Relaxed structures from a DFT study of interstitial H near the interface of Si3N4 on the polar faces of Al0.25Ga0.75N

They can include metastable forms and reference structures, such as a clean host or a free molecule. Learned potentials proposed many of the starting structures, and made any amorphous part.

A periodic cell (Al20Ga55H22N146Si50, net moment 1 μB), relaxed in r2SCAN:
293
Lattice="11.4786 0 0 -0.4415 11.4701 0 -0.3003 -0.2072 23.7841" pbc="T T T"
H 7.279 10.332 0.017
N 10.205 1.204 0.481
N 0.05 6.638 0.547
N 9.183 4.415 0.674
N 7.002 1.985 0.783
N 3.848 2.72 0.839
N 6.106 5.031 0.762
N 2.137 8.902 0.836
N 10.572 9.687 0.818
N 4.321 11.079 0.782
N 1.647 0.42 0.949
N 0.757 3.526 0.852
N 3.112 5.807 0.945
N 8.314 7.377 0.914
N 5.254 8.044 0.904
N 7.479 10.428 1.003
Ga 8.751 2.505 1.241
Ga 10.148 7.864 1.329
Al 9.258 10.972 1.312
Ga 6.55 0.284 1.426
Ga 3.374 0.897 1.433
Al 0.415 1.682 1.358
Ga 5.703 3.195 1.396
Ga 10.957 4.878 1.4
Ga 7.847 5.578 1.441
Al 4.777 6.271 1.442
Ga 1.802 7.052 1.37
Al 0.85 10.19 1.409
Ga 2.59 4.099 1.456
Ga 6.997 8.637 1.534
Ga 3.913 9.331 1.492
N 9.236 10.941 3.23
N 0.366 1.757 3.272
N 8.799 2.519 3.25
N 10.971 4.849 3.312
N 10.11 7.847 3.289
N 0.87 10.077 3.32
N 6.539 0.21 3.372
N 3.502 0.957 3.38
N 5.675 3.325 3.355
N 2.586 4.058 3.403
N 7.834 5.55 3.365
N 4.837 6.331 3.366
N 1.746 7.115 3.366
N 6.957 8.616 3.444
N 3.907 9.321 3.418
Ga 1.694 0.447 3.912
Ga 10.105 1.245 3.938
Ga 7.008 2.018 3.932
Ga 9.209 4.289 3.95
Al 3.054 5.832 3.917
Ga 10.555 9.652 3.926
Ga 3.915 2.756 3.982
Ga 0.814 3.522 3.961
Al 6.098 5.06 3.972
Ga -0.023 6.613 3.983
Ga 8.34 7.345 3.972
Al 5.227 8.079 4.008
Al 2.147 8.857 3.991
Ga 7.465 10.435 3.966
Ga 4.355 11.145 4.028
N 3.01 5.847 5.842
N 1.702 0.463 5.886
N 10.103 1.231 5.891
N 6.998 1.959 5.904
N 3.908 2.752 5.924
N 0.783 3.548 5.918
N 9.257 4.3 5.9
N 6.114 5.044 5.859
N -0.022 6.561 5.932
N 8.341 7.359 5.909
N 5.202 8.128 5.888
N 2.174 8.852 5.892
N 10.542 9.654 5.879
N 7.43 10.456 5.919
N 4.38 11.13 5.98
Al 6.557 0.214 6.53
Ga 0.391 1.74 6.548
Ga 8.77 2.501 6.518
Ga 5.68 3.26 6.535
Ga 2.583 4.056 6.511
Al 10.987 4.808 6.513
Ga 7.88 5.558 6.499
Ga 4.782 6.321 6.519
Al 1.73 7.093 6.483
Ga 10.12 7.871 6.522
Ga 6.985 8.643 6.504
Al 3.905 9.365 6.515
Ga 0.841 10.146 6.537
Ga 9.217 10.921 6.539
Ga 3.464 0.966 6.551
N 6.545 0.215 8.435
N 10.989 4.801 8.405
N 7.832 5.551 8.437
N 1.734 7.089 8.373
N 6.952 8.624 8.449
N 3.936 9.328 8.404
N 3.433 1.003 8.513
N 0.423 1.706 8.52
N 8.767 2.5 8.466
N 5.642 3.282 8.496
N 2.628 4.011 8.469
N 4.834 6.315 8.481
N 10.11 7.902 8.46
N 0.856 10.19 8.51
N 9.215 10.922 8.493
Ga 9.207 4.312 9.037
Ga -0.03 6.605 9.027
Ga 8.32 7.358 9.015
Al 5.229 8.089 9.036
Al 1.728 0.458 9.141
Ga 10.1 1.238 9.118
Ga 6.989 1.994 9.102
Al 3.905 2.758 9.095
Ga 0.85 3.538 9.094
Al 6.113 5.032 9.057
Ga 3.027 5.814 9.097
Ga 2.169 8.85 9.089
Ga 7.432 10.406 9.085
Ga 4.316 11.133 9.054
Ga 10.56 9.682 9.157
N 8.345 7.38 10.925
N 5.212 8.085 10.927
N 3.902 2.76 10.998
N 9.2 4.31 10.964
N 6.131 4.998 10.952
N -0.006 6.649 10.954
N 2.199 8.794 11.048
N 4.263 11.047 10.995
N 1.699 0.464 11.066
N 10.097 1.302 11.086
N 7.047 1.97 11.077
N 0.825 3.534 11.062
N 2.966 5.836 11.05
N 7.435 10.408 11.051
N 10.556 9.735 11.151
Ga 10.975 4.875 11.526
Ga 6.464 0.157 11.604
Al 0.396 1.762 11.599
Al 8.79 2.579 11.603
Ga 5.672 3.224 11.642
Ga 7.863 5.621 11.588
Ga 4.783 6.266 11.568
Ga 10.102 7.897 11.595
Ga 6.984 8.59 11.576
Al 3.931 9.268 11.62
Ga 3.488 0.966 11.677
Al 1.682 7.081 11.696
Ga 9.148 11.016 11.732
Ga 2.589 4.048 11.781
Ga 0.945 10.1 11.764
H 0.51 1.861 13.168
H -0.447 11.313 13.236
H 3.804 1.132 13.311
N 6.008 -0.07 13.416
N 8.911 2.951 13.415
N 10.807 5.207 13.462
N 8.087 5.789 13.498
N 4.959 6.087 13.474
N 9.999 7.841 13.496
N 6.957 8.263 13.462
N 1.398 7.223 13.569
N 4.035 8.71 13.579
N 5.506 3.115 13.691
N 2.893 4.196 13.671
N 8.93 0.013 13.82
N 1.546 9.909 13.753
H -0.006 4.548 13.892
Si 9.144 4.578 13.946
H 4.294 9.644 13.944
H 6.467 3.327 13.977
Si 8.4 7.431 14.017
Si -0.2 6.861 14.123
Si 5.459 7.599 14.056
Si 4.499 4.605 14.188
H 0.341 2.684 14.266
Si 5.401 1.259 14.419
Si 2.347 8.456 14.356
Si 0.388 10.906 14.384
H 9.185 10.953 14.361
Si 6.866 11.177 14.49
Si 8.705 1.734 14.591
N 0.478 3.345 15.048
N 7.117 1.374 15.116
Si 2.136 3.777 15.147
N 1.281 0.836 15.375
N 9.173 4.359 15.617
N 10.701 10.606 15.636
N 3.234 2.494 15.721
N 8.495 7.889 15.722
N 4.577 0.319 15.809
N 9.936 1.837 15.831
N 5.671 7.624 15.767
N 6.58 10.153 15.795
N 4.628 4.669 15.914
N -0.358 6.798 15.87
Si 10.547 3.453 16.061
N 2.755 8.17 16.058
N 1.942 5.197 16.234
H 9.052 5.175 16.203
Si 11.16 0.79 16.261
Si 2.856 0.859 16.301
Si 7.035 8.568 16.303
Si 4.412 3.175 16.811
Si 9.876 7.654 16.751
Si 4.342 7.903 16.762
Si 5.279 10.819 16.805
H 6.346 1.994 16.892
Si 3.442 5.32 17.04
Si 0.509 5.731 17.004
N 1.635 10.504 17.007
Si -0.036 10.272 17.199
N 11.045 4.199 17.488
Si 2.607 9.286 17.53
N 4.352 9.505 17.488
N 5.626 2.275 17.566
H 6.839 6.066 17.683
N 10.558 8.955 17.779
N -0.162 0.342 17.911
N 2.48 1.387 17.878
N 9.428 6.498 17.936
N 4.048 6.642 17.924
N 6.886 0.1 18.04
N 3.465 3.954 18.044
N 7.134 8.747 18.015
H 2.107 0.642 18.441
N 0.644 6.704 18.452
H 8.718 2.138 18.594
Si 7.962 6.019 18.632
Si 7.402 10.337 18.742
Si 2.623 2.756 18.845
Si 10.062 3.881 18.938
Si 5.934 1.25 18.998
N 9.63 2.2 19.04
N 8.361 4.442 19.171
Si 10.594 6.519 19.223
N 2.135 8.832 19.223
Si 10.352 0.677 19.332
N 9.006 10.639 19.365
Si 10.187 9.304 19.465
Si 6.515 8.113 19.571
Si 4.28 6.26 19.661
N 4.978 -0.058 19.814
Si 1.633 7.249 19.799
N 1.254 3.031 19.871
N 3.766 2.324 20.032
N 5.431 4.898 20.004
N 10.919 4.987 19.954
N 7.523 6.86 20.102
N 4.905 7.903 20.112
N 6.398 2.481 20.198
N 2.583 5.839 20.15
N 9.925 7.79 20.152
N 6.647 9.743 20.175
Si 7.11 4.058 20.269
N 2.154 0.31 20.421
Si 1.113 4.66 20.497
N 0.006 9.887 20.473
Si 1.744 10.052 20.466
Si 4.898 3.369 20.606
Si 3.786 0.755 20.671
Si 4.797 9.73 20.661
Si 1.13 1.588 20.95
N 10.994 0.917 21.037
H -0.368 10.677 21.012
Si 8.722 7.389 21.311
N 0.719 7.36 21.419
H 0.182 8.226 21.367
N 3.165 9.865 21.551
Si 7.28 10.091 21.771
N 8.376 0.287 22.012
N 7.363 4.32 22.016
N 0.778 4.835 22.208
N 9.559 6.043 22.218
N 8.231 8.752 22.178
H 7.564 0.831 22.327
N 4.1 0.943 22.347
N 4.534 3.647 22.271
N 5.553 10.145 22.265
Si 9.812 1.259 22.391
N 1.68 2.298 22.424
N 10.121 3.038 22.386
H 5.494 6.143 22.386
Si -0.155 6.25 22.511
Si 8.969 4.413 22.679
Si 5.786 4.752 22.791
Si 4.074 10.825 22.818
Si 3.444 2.418 22.901
Si 0.379 3.353 22.914
H 1.914 8.674 23.599
H 10.215 9.455 23.577
H 7.961 7.327 23.686
H 4.982 7.896 23.667

A periodic cell (Al20Ga55H22N146Si50, net moment 1 μB), relaxed in r2SCAN:
293
Lattice="11.4786 0 0 -0.4415 11.4701 0 -0.3003 -0.2072 23.7841" pbc="T T T"
H 7.277 10.314 0.018
N 10.193 1.203 0.476
N 0.04 6.633 0.539
N 9.17 4.411 0.68
N 6.988 1.982 0.78
N 3.829 2.718 0.832
N 0.747 3.524 0.837
N 6.088 5.029 0.765
N 2.123 8.9 0.837
N 10.56 9.682 0.817
N 4.3 11.081 0.775
N 1.633 0.419 0.942
N 3.099 5.808 0.943
N 8.301 7.372 0.918
N 5.242 8.044 0.908
N 7.466 10.423 1.004
Ga 8.738 2.501 1.242
Ga 10.138 7.859 1.329
Al 9.247 10.969 1.311
Ga 6.534 0.279 1.419
Ga 3.357 0.896 1.434
Al 0.402 1.681 1.352
Ga 5.686 3.19 1.395
Ga 10.948 4.875 1.398
Ga 7.832 5.574 1.445
Al 4.762 6.271 1.448
Ga 1.788 7.05 1.372
Al 0.837 10.189 1.409
Ga 2.576 4.1 1.454
Ga 6.985 8.633 1.542
Ga 3.9 9.332 1.492
N 9.227 10.937 3.229
N 0.357 1.756 3.268
N 8.789 2.516 3.25
N 10.963 4.847 3.31
N 10.102 7.842 3.29
N 0.86 10.076 3.32
N 6.527 0.206 3.367
N 3.49 0.955 3.38
N 5.662 3.321 3.353
N 2.575 4.057 3.402
N 7.824 5.548 3.368
N 4.824 6.329 3.37
N 1.734 7.112 3.37
N 6.948 8.613 3.45
N 3.896 9.32 3.418
Ga 1.683 0.445 3.916
Ga 10.096 1.242 3.938
Ga 6.996 2.013 3.929
Al 3.041 5.829 3.922
Ga 10.546 9.649 3.927
Ga 3.902 2.754 3.985
Ga 0.804 3.519 3.963
Ga 9.201 4.286 3.951
Al 6.087 5.056 3.973
Ga -0.034 6.61 3.991
Ga 8.332 7.343 3.978
Al 5.216 8.078 4.013
Al 2.136 8.856 3.994
Ga 7.455 10.434 3.967
Ga 4.344 11.144 4.03
N 3 5.842 5.849
N 1.694 0.458 5.889
N 10.097 1.225 5.89
N 6.989 1.956 5.9
N 3.897 2.75 5.927
N 0.776 3.544 5.918
N 9.253 4.298 5.902
N 6.108 5.041 5.859
N -0.031 6.558 5.945
N 8.337 7.358 5.916
N 5.193 8.127 5.893
N 2.165 8.85 5.896
N 10.535 9.649 5.88
N 7.423 10.454 5.919
N 4.372 11.127 5.981
Al 6.55 0.211 6.533
Ga 8.762 2.495 6.514
Ga 5.672 3.256 6.535
Ga 2.571 4.048 6.522
Al 10.983 4.8 6.522
Ga 7.875 5.554 6.499
Ga 4.776 6.317 6.518
Al 1.723 7.093 6.49
Ga 10.114 7.874 6.537
Ga 6.978 8.643 6.507
Al 3.895 9.365 6.522
Ga 0.83 10.143 6.545
Ga 9.211 10.915 6.543
Ga 3.456 0.962 6.558
Ga 0.384 1.737 6.554
N 6.542 0.213 8.435
N 10.994 4.787 8.421
N 7.83 5.548 8.438
N 1.729 7.091 8.382
N 3.926 9.327 8.411
N 3.428 0.999 8.517
N 0.418 1.699 8.52
N 8.761 2.496 8.454
N 5.636 3.279 8.493
N 2.615 4.003 8.484
N 4.831 6.311 8.478
N 10.108 7.911 8.486
N 6.949 8.623 8.453
N 0.845 10.187 8.518
N 9.213 10.912 8.493
Ga 9.202 4.301 9.031
Ga -0.034 6.597 9.021
Ga 8.313 7.354 9.014
Al 5.224 8.087 9.028
Ga 10.091 1.229 9.121
Ga 6.987 1.993 9.101
Al 3.904 2.751 9.103
Ga 0.846 3.509 9.131
Al 6.109 5.026 9.054
Ga 3.025 5.809 9.09
Ga 2.157 8.857 9.105
Ga 7.432 10.409 9.099
Ga 4.316 11.135 9.068
Al 1.721 0.453 9.153
Ga 10.558 9.705 9.2
N 8.347 7.369 10.935
N 5.213 8.081 10.916
N 3.911 2.76 11.001
N 9.2 4.303 10.956
N 6.133 4.995 10.951
N 2.967 5.839 11.039
N -0.016 6.636 10.956
N 4.268 11.05 11.005
N 1.686 0.449 11.059
N 10.08 1.287 11.053
N 7.05 1.978 11.071
N 0.825 3.49 11.133
N 2.184 8.802 11.072
N 7.433 10.404 11.052
N 10.555 9.753 11.236
Ga 10.972 4.85 11.524
Ga 10.104 7.902 11.528
Ga 6.47 0.166 11.614
Al 0.359 1.692 11.649
Al 8.803 2.56 11.601
Ga 5.675 3.215 11.638
Ga 7.867 5.599 11.576
Ga 4.787 6.268 11.559
Ga 6.981 8.598 11.558
Al 3.932 9.273 11.597
Ga 3.465 0.96 11.716
Al 1.679 7.073 11.668
Ga 2.614 4.047 11.781
Ga 0.959 10.132 11.848
Ga 9.109 11.051 11.859
H 0.285 1.475 13.225
H 3.577 1.098 13.278
N 6.071 0.015 13.44
N 9.007 2.925 13.397
N 10.795 5.229 13.45
N 6.963 8.261 13.447
N 8.119 5.757 13.497
N 5.015 6.108 13.458
N 1.4 7.177 13.549
N 9.992 7.838 13.519
N 4.059 8.706 13.551
N 9 0.006 13.726
N 5.596 3.142 13.746
N 2.968 4.281 13.651
N 1.593 9.869 13.789
H -0.012 4.543 13.884
H 10.181 8.779 13.889
H 4.28 9.646 13.926
H 6.569 3.401 13.952
Si 9.172 4.53 13.961
Si 8.314 7.368 14.041
Si 5.463 7.623 14.05
H 0.439 2.659 14.245
Si 4.564 4.652 14.216
Si -0.15 6.78 14.154
Si 2.387 8.388 14.311
Si 7.01 11.186 14.442
Si 5.703 1.354 14.486
Si 8.944 1.619 14.533
N 0.54 3.438 14.914
H 9.87 10.74 14.922
Si 2.168 3.9 15.101
Si 0.855 10.618 15.078
N 7.328 1.379 15.158
N 1.527 0.787 15.409
N 10.665 10.31 15.402
N 9.23 4.295 15.621
N 3.343 2.737 15.716
N 8.452 7.859 15.71
N 4.697 0.49 15.775
N 10.175 1.752 15.762
N 5.668 7.665 15.76
N 6.596 10.182 15.767
N 4.699 4.836 15.947
N -0.389 6.802 15.873
Si 10.644 3.399 16.041
N 2.786 8.068 15.997
Si 3.064 1.156 16.126
H 9.098 5.088 16.233
N 1.935 5.259 16.232
Si 7.016 8.604 16.294
Si 0.215 1.295 16.516
N 1.224 10.031 16.721
Si 4.524 3.346 16.84
Si 9.797 7.601 16.761
Si 4.345 7.95 16.753
Si 5.285 10.87 16.763
H 6.435 2.098 16.935
Si 3.428 5.4 17.045
Si 0.489 5.75 17.014
Si -0.444 10.223 17.083
Si 2.462 9.197 17.426
N 4.217 9.604 17.368
N 11.053 4.256 17.464
N 5.694 2.384 17.586
H 6.799 6.047 17.693
N 2.609 1.338 17.784
N 10.264 8.938 17.793
N -0.147 0.263 17.905
N 9.384 6.447 17.943
N 4.033 6.71 17.945
N 6.854 0.124 18.032
N 3.471 4.01 18.05
N 7.067 8.773 18.007
H 2.23 0.544 18.279
H 8.84 2.121 18.363
N 0.593 6.761 18.44
Si 7.918 5.993 18.648
Si 7.364 10.362 18.74
Si 2.658 2.736 18.791
Si 10.062 3.894 18.903
Si 5.919 1.281 19.005
N 9.66 2.203 18.964
N 8.351 4.429 19.194
Si 10.557 6.518 19.226
N 2.088 8.867 19.177
Si 10.348 0.674 19.302
N 8.963 10.669 19.381
Si 10.11 9.303 19.499
Si 6.49 8.126 19.573
Si 4.26 6.282 19.667
N 4.971 -0.053 19.808
N 1.28 3.029 19.816
Si 1.595 7.28 19.788
N 10.921 4.985 19.936
N 3.792 2.312 19.985
N 5.414 4.908 20.011
N 2.552 5.867 20.123
N 7.491 6.866 20.102
N 4.88 7.927 20.119
N 6.388 2.481 20.232
N 9.894 7.776 20.173
N 6.627 9.755 20.175
Si 7.106 4.044 20.291
N 2.134 0.325 20.359
Si 1.705 10.068 20.435
Si 1.117 4.66 20.467
N -0.037 9.885 20.481
Si 4.884 3.378 20.607
Si 3.768 0.748 20.654
Si 4.772 9.743 20.654
Si 1.117 1.601 20.908
N 10.976 0.94 21.008
H -0.397 10.693 21.002
Si 8.688 7.379 21.323
N 0.701 7.373 21.416
H 0.162 8.24 21.379
N 3.129 9.884 21.527
Si 7.252 10.097 21.773
N 8.357 0.287 22.02
N 7.343 4.324 22.032
N 0.77 4.832 22.183
N 9.541 6.035 22.218
N 8.197 8.75 22.179
N 4.064 0.946 22.332
N 4.502 3.653 22.266
N 5.521 10.151 22.261
H 7.554 0.83 22.359
Si 9.797 1.261 22.381
N 1.661 2.3 22.393
N 10.101 3.041 22.38
H 5.47 6.146 22.393
Si -0.166 6.247 22.499
Si 8.952 4.41 22.688
Si 5.761 4.755 22.795
Si 4.042 10.83 22.81
Si 3.417 2.419 22.896
Si 0.364 3.354 22.897
H 1.898 8.671 23.599
H 10.208 9.451 23.576
H 7.944 7.324 23.691
H 4.973 7.896 23.671

A periodic cell (Al20Ga55H22N146Si50, charge -1), relaxed in r2SCAN:
293
Lattice="11.4786 0 0 -0.4415 11.4701 0 -0.3003 -0.2072 23.7841" pbc="T T T"
H 7.263 10.331 0.018
N 10.203 1.198 0.479
N 0.045 6.628 0.548
N 9.179 4.407 0.676
N 6.997 1.98 0.781
N 3.841 2.716 0.835
N 0.753 3.518 0.846
N 6.098 5.027 0.76
N 2.131 8.898 0.835
N 10.568 9.68 0.816
N 4.316 11.079 0.783
N 1.642 0.415 0.946
N 3.107 5.805 0.942
N 8.308 7.371 0.913
N 5.248 8.041 0.902
N 7.472 10.424 1.002
Ga 8.748 2.498 1.24
Ga 10.143 7.857 1.329
Al 9.253 10.967 1.31
Ga 6.544 0.281 1.428
Ga 3.367 0.894 1.433
Al 0.41 1.676 1.357
Ga 5.696 3.19 1.394
Ga 10.954 4.87 1.4
Ga 7.841 5.572 1.44
Al 4.771 6.268 1.442
Ga 1.796 7.048 1.371
Al 0.845 10.186 1.409
Ga 2.584 4.096 1.453
Ga 6.992 8.633 1.535
Ga 3.907 9.33 1.492
N 8.794 2.517 3.248
N 9.231 10.938 3.227
N 0.361 1.755 3.27
N 10.966 4.846 3.31
N 10.104 7.844 3.287
N 0.864 10.075 3.318
N 6.533 0.209 3.371
N 3.496 0.955 3.379
N 5.668 3.323 3.353
N 2.581 4.058 3.4
N 7.829 5.548 3.363
N 4.83 6.33 3.364
N 1.74 7.113 3.365
N 6.951 8.614 3.443
N 3.902 9.32 3.416
Ga 1.689 0.445 3.917
Ga 10.099 1.243 3.94
Ga 7.003 2.016 3.935
Al 3.048 5.831 3.92
Ga 10.549 9.651 3.928
Ga 3.909 2.755 3.984
Ga 0.808 3.519 3.964
Ga 9.203 4.287 3.952
Al 6.091 5.058 3.973
Ga -0.029 6.611 3.986
Ga 8.334 7.344 3.976
Al 5.221 8.078 4.012
Al 2.141 8.856 3.993
Ga 7.459 10.434 3.969
Ga 4.349 11.145 4.032
N 3.005 5.849 5.841
N 1.695 0.463 5.885
N 10.096 1.23 5.887
N 6.992 1.96 5.902
N 3.902 2.753 5.922
N 0.777 3.55 5.915
N 9.252 4.301 5.898
N 6.109 5.045 5.857
N -0.028 6.563 5.932
N 8.336 7.361 5.909
N 5.197 8.13 5.889
N 2.168 8.854 5.892
N 10.535 9.655 5.876
N 7.424 10.457 5.917
N 4.374 11.131 5.979
Al 6.552 0.215 6.538
Ga 8.765 2.5 6.524
Ga 5.674 3.261 6.54
Ga 2.577 4.056 6.517
Al 10.981 4.809 6.517
Ga 7.875 5.559 6.505
Ga 4.778 6.323 6.525
Al 1.724 7.096 6.489
Ga 10.114 7.875 6.533
Ga 6.98 8.647 6.514
Al 3.899 9.367 6.522
Ga 0.832 10.146 6.548
Ga 9.211 10.921 6.547
Ga 3.458 0.966 6.559
Ga 0.383 1.741 6.554
N 6.54 0.218 8.436
N 10.984 4.806 8.405
N 7.826 5.555 8.437
N 1.728 7.094 8.374
N 3.929 9.332 8.406
N 3.426 1.006 8.512
N 0.414 1.711 8.514
N 8.761 2.502 8.463
N 5.635 3.286 8.494
N 2.622 4.015 8.468
N 4.83 6.319 8.481
N 10.104 7.911 8.467
N 6.947 8.63 8.453
N 0.844 10.192 8.511
N 9.208 10.924 8.489
Ga 9.201 4.313 9.041
Ga -0.038 6.611 9.036
Ga 8.315 7.362 9.026
Al 5.224 8.096 9.043
Al 1.716 0.462 9.147
Ga 10.09 1.234 9.138
Ga 6.983 1.997 9.111
Al 3.9 2.76 9.104
Ga 0.844 3.539 9.102
Al 6.108 5.034 9.064
Ga 3.022 5.819 9.102
Ga 2.16 8.857 9.1
Ga 7.432 10.416 9.112
Ga 4.312 11.138 9.071
Ga 10.545 9.698 9.192
N 8.341 7.382 10.932
N 5.208 8.091 10.928
N 3.898 2.767 10.997
N 9.195 4.316 10.961
N 6.127 5 10.956
N 2.965 5.847 11.05
N -0.012 6.655 10.958
N 4.258 11.054 11.002
N 1.675 0.469 11.051
N 10.085 1.304 11.078
N 7.04 1.98 11.077
N 0.826 3.542 11.065
N 2.191 8.801 11.053
N 7.43 10.417 11.06
N 10.536 9.751 11.175
Ga 10.97 4.878 11.532
Ga 6.461 0.167 11.629
Al 0.374 1.764 11.606
Al 8.791 2.577 11.61
Ga 5.663 3.221 11.648
Ga 7.861 5.622 11.596
Ga 4.782 6.274 11.572
Ga 10.099 7.914 11.605
Ga 6.983 8.607 11.575
Al 3.924 9.278 11.624
Ga 3.457 0.966 11.704
Al 1.676 7.087 11.7
Ga 2.595 4.055 11.785
Ga 0.925 10.112 11.781
Ga 9.119 11.05 11.884
H 0.411 1.897 13.167
H -0.356 11.315 13.244
H 3.599 1.103 13.278
N 6.002 -0.03 13.443
N 8.926 2.966 13.409
N 10.799 5.219 13.459
N 8.085 5.793 13.507
N 4.986 6.097 13.472
N 10.003 7.847 13.508
N 6.968 8.276 13.461
N 1.402 7.208 13.575
N 4.052 8.707 13.579
N 8.92 0.064 13.721
N 5.537 3.118 13.722
N 2.921 4.245 13.669
N 1.581 9.88 13.758
H -0.016 4.554 13.897
H 4.297 9.648 13.942
H 6.508 3.35 13.963
Si 9.144 4.578 13.954
Si 8.402 7.434 14.013
Si -0.199 6.857 14.125
Si 5.474 7.61 14.055
Si 4.527 4.627 14.207
H 0.392 2.708 14.285
Si 2.364 8.436 14.361
Si 0.49 10.939 14.399
Si 6.95 11.18 14.441
Si 5.563 1.297 14.49
Si 8.799 1.66 14.515
N 0.505 3.413 15.034
Si 2.15 3.841 15.139
N 7.208 1.374 15.158
H 9.797 10.174 15.32
N 1.36 0.801 15.371
N 9.187 4.357 15.625
N 10.691 10.575 15.594
N 3.292 2.613 15.716
N 8.498 7.904 15.721
N 4.611 0.395 15.806
N 10.024 1.83 15.784
N 5.688 7.631 15.768
N 6.59 10.168 15.776
N 4.673 4.744 15.937
N -0.364 6.795 15.879
Si 10.573 3.454 16.041
N 2.78 8.131 16.055
Si -0.19 0.822 16.215
Si 2.902 1.018 16.187
H 9.075 5.169 16.216
N 1.958 5.233 16.251
Si 7.035 8.59 16.296
Si 4.467 3.244 16.823
Si 9.851 7.619 16.76
Si 4.361 7.915 16.759
Si 5.279 10.835 16.78
H 6.393 2.034 16.913
Si 0.513 5.738 17.012
Si 3.454 5.351 17.054
N 1.54 10.362 17.096
Si -0.084 10.227 17.237
N 11.056 4.199 17.485
N 4.34 9.523 17.469
N 5.667 2.322 17.58
Si 2.591 9.231 17.554
H 6.829 6.054 17.691
N 2.516 1.377 17.818
N 10.449 8.947 17.775
N -0.182 0.326 17.874
N 9.418 6.47 17.947
N 4.061 6.665 17.947
N 6.88 0.105 18.04
N 7.126 8.752 18.014
N 3.481 3.975 18.058
H 2.138 0.586 18.314
H 8.757 2.129 18.498
N 0.635 6.717 18.464
Si 7.949 6.001 18.643
Si 7.391 10.343 18.741
Si 2.639 2.737 18.811
Si 10.065 3.876 18.925
Si 5.933 1.255 18.997
N 9.628 2.196 19.02
N 8.36 4.431 19.187
Si 10.589 6.507 19.23
Si 10.352 0.673 19.297
N 2.184 8.786 19.276
N 8.995 10.644 19.374
Si 10.154 9.292 19.473
Si 6.514 8.114 19.57
Si 4.282 6.262 19.671
N 4.984 -0.066 19.82
Si 1.634 7.234 19.825
N 1.27 3.017 19.85
N 3.775 2.308 20.011
N 5.434 4.894 20.016
N 10.924 4.973 19.953
N 7.517 6.857 20.105
N 4.912 7.902 20.135
N 6.395 2.471 20.218
N 2.581 5.822 20.159
N 9.921 7.776 20.166
N 6.647 9.742 20.178
Si 7.109 4.042 20.278
N 2.156 0.298 20.403
N 0.001 9.878 20.448
Si 1.122 4.641 20.488
Si 1.747 10.036 20.458
Si 4.892 3.363 20.603
Si 3.784 0.744 20.664
Si 4.795 9.725 20.666
Si 1.133 1.579 20.926
N 10.993 0.917 21.016
H -0.364 10.686 20.966
Si 8.714 7.377 21.316
N 0.715 7.351 21.439
H 0.179 8.218 21.381
N 3.163 9.866 21.564
Si 7.278 10.085 21.772
N 8.376 0.278 22.015
N 7.357 4.311 22.025
N 0.775 4.821 22.202
N 9.553 6.029 22.222
N 8.226 8.742 22.183
H 7.567 0.822 22.337
N 4.095 0.942 22.343
N 4.52 3.645 22.267
N 5.554 10.145 22.272
Si 9.813 1.25 22.377
N 1.674 2.287 22.412
N 10.114 3.029 22.384
H 5.488 6.139 22.389
Si -0.16 6.235 22.512
Si 8.963 4.402 22.682
Si 5.776 4.747 22.787
Si 4.072 10.826 22.817
Si 3.434 2.412 22.897
Si 0.375 3.34 22.906
H 1.909 8.671 23.598
H 10.21 9.447 23.576
H 7.954 7.325 23.686
H 4.977 7.896 23.665
